Relaxed surfaces of CaSnO3 (R-3)

Miller indices refer to the conventional cell with roughly a = 5.5 Å, c = 15.3 Å. A slab's termination, or an adsorbate's site, needn't be the most stable one. Unless it was free, the lattice is the bulk crystal's, which may come from another functional.

A (01-12) slab (10 Ca, 30 O and 10 Sn atoms), relaxed in r2SCAN with the first 20 atoms held:
50
Lattice="5.4919 0 0 0 6.0142 0 0 0 33.853" pbc="T T F"
O 4.373 0.057 12.967
Sn 0 4.498 13.655
Ca 2.746 1.716 13.795
O 1.784 5.464 13.946
O 0.665 2.571 14.219
O 4.827 4.442 15.593
O 3.708 1.549 15.866
Ca 2.746 5.298 16.017
Sn 0 2.516 16.157
O 1.119 0.942 16.844
O 1.627 3.564 17.009
Sn 2.746 1.99 17.696
Ca 0 5.223 17.836
O 4.53 2.957 17.987
O 3.411 0.064 18.26
O 2.081 1.935 19.634
O 0.962 5.056 19.907
Ca 0 2.79 20.058
Sn 2.746 0.008 20.198
O 3.865 4.449 20.886
O 4.873 3.354 7.559
O 3.825 0.466 7.832
Ca 2.897 4.34 7.839
Sn 5.454 1.592 8.21
O 1.161 5.996 8.621
O 1.707 2.596 8.879
Sn 2.773 0.978 9.582
Ca 0.051 4.278 9.704
O 4.551 1.933 10.019
O 3.394 5.03 10.147
O 2.066 0.913 11.515
O 0.955 4.047 11.813
Ca 0.02 1.8 12.026
Sn 2.748 5.01 12.1
O 3.858 3.44 12.821
O 4.379 1.066 21.032
Ca 2.726 2.706 21.827
Sn 5.489 5.511 21.753
O 1.791 0.459 22.04
O 0.68 3.593 22.338
O 4.844 5.491 23.706
O 3.687 2.573 23.834
Ca 2.695 0.228 24.149
Sn 5.465 3.528 24.271
O 1.039 1.91 24.974
O 1.585 4.524 25.232
Sn 2.784 2.915 25.643
Ca 5.341 0.166 26.014
O 4.413 4.04 26.021
O 3.365 1.152 26.294
